Relaxed surfaces of NaLiCa4Sb2O2 (P4/mmm)

Miller indices refer to the conventional cell with roughly a = 4.8 Å, c = 9.0 Å. A slab's termination, or an adsorbate's site, needn't be the most stable one. Unless it was free, the lattice is the bulk crystal's, which may come from another functional.

A (100) slab (12 Ca, 3 Li, 3 Na, 6 O and 6 Sb atoms), relaxed in r2SCAN+rVV10 with the first 10 atoms held:
30
Lattice="4.7549 0 0 0 8.9358 0 0 0 26.9073" pbc="T T F"
Na 0 0 12.265
Ca 2.377 2.316 12.265
O 0 2.407 12.265
Li 0 4.468 12.265
O 0 6.529 12.265
Ca 2.377 6.62 12.265
Sb 2.377 0 14.642
Ca 0 2.316 14.642
Sb 2.377 4.468 14.642
Ca 0 6.62 14.642
Na 0 0 7.388
Ca 2.377 2.339 7.481
Ca 2.377 6.597 7.481
O 0 2.491 7.619
O 0 6.445 7.619
Li 0 4.468 7.839
Sb 2.377 0 9.75
Sb 2.377 4.468 9.81
Ca 0 2.277 9.908
Ca 0 6.659 9.908
Na 0 0 17.047
Ca 2.377 2.331 17.04
O 0 2.404 17.012
O 0 6.531 17.012
Ca 2.377 6.605 17.04
Li 0 4.468 17.168
Sb 2.377 0 19.303
Ca 0 2.273 19.427
Sb 2.377 4.468 19.394
Ca 0 6.662 19.427

A (201) slab (40 Ca, 10 Li, 10 Na, 20 O and 20 Sb atoms), relaxed in r2SCAN+rVV10:
100
Lattice="9.5098 0 0 0 18.4933 0 0 0 26.5076" pbc="T T F"
Sb 2.363 9.312 7.603
Na 0.009 0.092 7.688
Ca 0.217 11.621 8.14
Ca 4.535 11.607 8.117
Ca 2.503 2.211 8.205
Ca 7.004 2.197 8.202
O 0.012 2.343 8.244
O 4.76 2.527 8.343
Sb 7.116 13.449 8.519
Sb 2.393 13.652 8.758
Li 0.021 4.208 8.955
Ca 2.377 6.524 9.029
Li 4.734 4.281 9.082
Ca 4.764 15.641 9.168
O 9.456 6.135 9.301
O 4.816 6.19 9.329
Ca 7.136 6.313 9.266
Ca 9.484 15.49 9.26
Na 0.102 8.573 9.695
Na 4.654 8.581 9.679
Sb 7.17 17.863 9.71
Sb 2.338 17.892 9.769
Ca 4.746 1.493 10.396
Ca 0.01 1.607 10.447
Ca 2.382 10.817 10.408
O 4.781 10.956 10.377
O 9.484 10.963 10.398
Ca 7.129 11.047 10.474
Sb 2.391 3.728 10.941
Li 4.645 12.997 10.878
Sb 7.123 3.695 10.968
Li 0.119 12.945 10.973
Ca 0.045 5.807 11.536
O 9.497 14.946 11.49
O 4.763 14.988 11.459
Ca 7.115 14.959 11.47
Ca 2.389 15.068 11.514
Ca 4.712 5.863 11.557
Sb 7.142 8.057 11.985
Na 4.794 17.247 12.096
Na 9.468 17.257 12.05
Sb 2.371 8.02 12.16
Ca 2.376 1.004 12.703
Ca 7.135 1.007 12.687
O 0.003 1.108 12.731
O 4.754 1.086 12.705
Ca 0.004 10.255 12.685
Ca 4.748 10.256 12.676
Li 4.752 3.101 13.186
Sb 2.376 12.35 13.207
Li 9.507 3.089 13.321
Sb 7.131 12.334 13.301
O 4.758 5.082 13.776
O 9.509 5.104 13.803
Ca 2.38 5.183 13.821
Ca 7.131 5.186 13.804
Ca 4.759 14.429 13.823
Ca 9.503 14.427 13.831
Sb 7.126 16.664 14.348
Na 0.04 7.437 14.412
Na 4.713 7.427 14.458
Sb 2.387 16.626 14.522
Ca 9.467 0.328 14.95
Ca 4.8 0.384 14.972
Ca 7.144 9.615 14.994
O 0.008 9.696 15.049
Ca 2.36 9.725 15.038
O 4.742 9.738 15.017
Sb 2.369 2.495 15.54
Li 4.874 11.738 15.535
Sb 7.146 2.462 15.567
Li 9.4 11.686 15.629
Ca 2.374 13.636 16.034
Ca 4.765 4.583 16.06
Ca 9.501 4.697 16.112
O 0.026 13.728 16.13
O 4.729 13.721 16.11
Ca 7.137 13.866 16.1
Sb 7.093 6.792 16.738
Sb 2.415 6.82 16.798
Na 4.857 16.11 16.813
Na 9.409 16.103 16.829
O 0.061 0.001 17.179
O 4.701 0.055 17.207
Ca 4.729 9.193 17.247
Ca 2.381 18.371 17.242
Ca 0.009 9.042 17.339
Li 9.489 1.91 17.426
Ca 7.132 18.159 17.479
Li 4.776 1.983 17.553
Sb 7.148 11.031 17.75
Sb 2.361 11.235 17.988
O 0.005 3.663 18.165
O 4.767 3.847 18.263
Ca 2.249 3.994 18.306
Ca 7.257 3.979 18.303
Ca 4.972 13.063 18.368
Ca 9.29 13.076 18.39
Na 4.764 6.098 18.82
Sb 7.118 15.371 18.905

A (101) slab (24 Ca, 6 Li, 6 Na, 12 O and 12 Sb atoms), relaxed in r2SCAN+rVV10 with the first 26 atoms held:
60
Lattice="9.5098 0 0 0 10.1221 0 0 0 27.6129" pbc="T T F"
Ca 0 2.493 11.708
Ca 4.755 2.493 11.708
Ca 2.377 7.7 11.785
Ca 7.132 7.7 11.785
O 0 7.779 11.827
O 4.755 7.779 11.827
Sb 2.377 4.538 12.796
Sb 7.132 4.538 12.796
Li 0 9.599 12.796
Li 4.755 9.599 12.796
O 0 1.297 13.764
O 4.755 1.297 13.764
Ca 2.377 1.376 13.806
Ca 7.132 1.376 13.806
Ca 0 6.583 13.884
Ca 4.755 6.583 13.884
Na 0 3.421 14.894
Na 4.755 3.421 14.894
Sb 2.377 8.482 14.894
Sb 7.132 8.482 14.894
Ca 0 0.26 15.905
Ca 4.755 0.26 15.905
O 0 5.546 16.025
Ca 2.377 5.466 15.983
O 4.755 5.546 16.025
Ca 7.132 5.466 15.983
Ca 2.376 9.782 7.582
Ca 7.134 9.782 7.582
Ca 0 5.166 7.722
O 0 0.015 7.785
O 4.755 10.11 7.818
Sb 2.381 6.756 8.61
Sb 7.129 6.756 8.61
Li 0 1.6 8.799
Li 4.755 1.535 8.888
O 0 3.573 9.275
Ca 2.529 3.721 9.577
Ca 6.981 3.721 9.577
Ca 4.755 8.726 9.606
Ca 0 8.756 9.625
O 4.755 3.368 9.662
Na 4.755 5.687 10.524
Sb 2.356 0.635 10.64
Sb 7.154 0.635 10.64
Na 0 5.677 10.759
Li 4.755 7.325 16.957
Sb 2.384 2.28 17.119
Sb 7.126 2.28 17.119
Li 0 7.349 17.287
O 0 9.297 17.829
Ca 2.261 9.119 17.958
Ca 7.249 9.119 17.958
Ca 0 4.506 18.087
Ca 4.755 4.502 18.064
O 4.755 9.197 18.154
Na 4.755 1.224 18.917
Na 0 1.149 18.967
Sb 2.343 6.267 19.1
Sb 7.167 6.267 19.1
Ca 4.755 7.772 19.894

A (110) slab (16 Ca, 4 Li, 4 Na, 8 O and 8 Sb atoms), relaxed in r2SCAN+rVV10:
40
Lattice="6.7245 0 0 0 8.9358 0 0 0 28.4689" pbc="T T F"
Ca 5.039 2.298 7.852
Ca 5.039 6.638 7.852
Sb 6.695 4.468 9.05
Sb 6.602 0 9.128
Na 3.186 0 9.265
O 3.513 2.43 9.323
O 3.513 6.506 9.323
Li 3.417 4.468 9.425
Ca 1.64 2.343 10.654
Ca 1.64 6.593 10.654
Ca 5.036 2.308 11.028
Ca 5.036 6.628 11.028
Na 0.034 0 12.546
Sb 3.315 4.468 12.544
Sb 3.321 0 12.551
O 0.021 2.421 12.559
Li 0.061 4.468 12.59
O 0.021 6.515 12.559
Ca 1.697 2.313 14.157
Ca 1.697 6.623 14.157
Ca 5.059 2.313 14.312
Ca 5.059 6.623 14.312
Na 3.396 0 15.923
Sb 6.683 0 15.917
O 3.383 2.421 15.91
Li 3.423 4.468 15.879
Sb 6.677 4.468 15.924
O 3.383 6.515 15.91
Ca 1.674 2.308 17.441
Ca 1.674 6.628 17.441
Ca 5.003 2.343 17.815
Ca 5.003 6.593 17.815
Li 0.055 4.468 19.044
O 0.151 2.43 19.146
O 0.151 6.506 19.146
Na 6.548 0 19.204
Sb 3.239 0 19.34
Sb 3.332 4.468 19.419
Ca 1.677 2.298 20.617
Ca 1.677 6.638 20.617

A (100) slab (24 Ca, 6 Li, 6 Na, 12 O and 12 Sb atoms), relaxed in r2SCAN+rVV10:
60
Lattice="4.7549 0 0 0 17.8716 0 0 0 29.2847" pbc="T T F"
Na 0 0.182 7.622
O 0 2.533 7.615
Ca 2.377 2.477 7.629
Ca 2.377 6.82 7.648
O 0 6.397 7.681
Li 0 4.544 7.9
Sb 2.377 17.845 9.667
Sb 2.377 4.505 9.902
Ca 0 6.784 9.929
Ca 0 11.178 9.885
Sb 2.377 13.326 9.878
Ca 0 15.338 9.899
Ca 0 2.335 9.964
Sb 2.377 8.927 9.982
Ca 2.377 11.225 12.246
Li 0 13.309 12.179
O 0 15.439 12.188
Ca 2.377 15.464 12.21
Na 0 17.823 12.215
Ca 2.377 2.315 12.284
O 0 2.383 12.26
Li 0 4.51 12.309
O 0 6.524 12.344
Ca 2.377 6.639 12.311
Na 0 8.923 12.32
O 0 11.288 12.274
Sb 2.377 17.844 14.547
Sb 2.377 4.441 14.633
Ca 0 11.226 14.63
Ca 0 15.527 14.593
Ca 0 2.29 14.654
Ca 0 6.591 14.692
Sb 2.377 8.908 14.737
Sb 2.377 13.376 14.652
O 0 15.459 16.941
Ca 2.377 2.29 17.038
O 0 2.352 17.011
O 0 11.319 17.025
Ca 2.377 11.251 17
Li 0 13.446 16.976
Ca 2.377 15.575 16.973
Na 0 17.858 16.965
Li 0 4.373 17.106
O 0 6.503 17.097
Ca 2.377 6.528 17.074
Na 0 8.887 17.07
Ca 0 11.27 19.321
Sb 2.377 17.863 19.303
Ca 0 2.242 19.4
Sb 2.377 4.391 19.407
Ca 0 6.402 19.386
Sb 2.377 13.441 19.383
Ca 0 15.719 19.356
Sb 2.377 8.909 19.617
Li 0 13.479 21.385
O 0 15.332 21.604
Ca 2.377 15.755 21.637
Na 0 9.117 21.663
Ca 2.377 11.413 21.655
O 0 11.468 21.67

A (102) slab (32 Ca, 8 Li, 8 Na, 16 O and 16 Sb atoms), relaxed in r2SCAN+rVV10 with the first 32 atoms held:
80
Lattice="9.5098 0 0 4.7549 13.0493 0 0 0 28.1639" pbc="T T F"
O 4.755 2.459 12.328
O 9.51 2.459 12.328
Ca 2.377 2.397 12.394
Ca 7.132 2.397 12.394
Sb 2.377 5.603 12.454
Sb 7.132 5.603 12.454
Ca 7.132 8.81 12.514
Ca 11.887 8.81 12.514
Sb 7.132 12.128 12.454
Sb 11.887 12.128 12.454
O 4.755 8.748 12.58
O 9.51 8.748 12.58
Ca 4.755 4.13 14.022
Ca 9.51 4.13 14.022
Na 4.755 0.811 14.082
Na 9.51 0.811 14.082
Li 4.755 7.336 14.082
Li 9.51 7.336 14.082
Ca 4.755 10.542 14.142
Ca 9.51 10.542 14.142
O 4.755 5.925 15.584
O 9.51 5.925 15.584
Sb 2.377 2.544 15.71
Sb 7.132 2.544 15.71
Ca 2.377 5.863 15.65
Ca 7.132 5.863 15.65
Sb 7.132 9.069 15.71
Sb 11.887 9.069 15.71
O 4.755 12.213 15.836
O 9.51 12.213 15.836
Ca 7.132 12.275 15.77
Ca 11.887 12.275 15.77
Na 4.755 6.77 7.748
Ca 9.51 3.641 7.892
Ca 4.755 10.059 7.858
Li 9.51 0.486 8.096
O 4.755 11.912 8.933
Sb 2.288 2.058 8.999
Sb 7.222 2.058 8.999
Sb 7.087 8.573 9.078
Sb 11.933 8.573 9.078
Ca 7.395 11.875 9.117
Ca 11.624 11.875 9.117
Ca 2.5 5.206 9.395
Ca 7.01 5.206 9.395
O 9.51 5.151 9.396
O 9.51 12.038 9.415
O 4.755 5.352 9.514
Ca 4.755 0.787 10.654
Ca 9.51 7.062 10.698
Na 9.51 10.278 10.778
Ca 9.51 0.634 10.853
Li 9.51 3.821 10.883
Li 4.755 3.917 10.863
Ca 4.755 7.134 10.925
Na 4.755 10.42 10.887
Li 9.51 10.741 17.208
Ca 9.51 0.971 17.292
Na 9.51 4.231 17.281
Ca 9.51 7.532 17.279
Ca 4.755 7.658 17.305
Li 4.755 10.883 17.31
Na 4.755 4.379 17.382
Ca 4.755 0.827 17.533
O 9.51 9.381 18.505
O 4.755 2.623 18.78
Ca 7.389 9.407 18.912
Ca 11.631 9.407 18.912
Sb 2.378 6.062 18.983
Sb 7.132 6.062 18.983
Ca 2.625 2.803 19.058
Ca 6.885 2.803 19.058
O 4.755 9.308 19.064
Sb 7.015 12.605 19.142
Sb 12.005 12.605 19.142
O 9.51 2.877 19.33
Li 9.51 1.218 20.088
Ca 9.51 4.818 20.311
Ca 4.755 11.059 20.303
Na 4.755 7.199 20.413
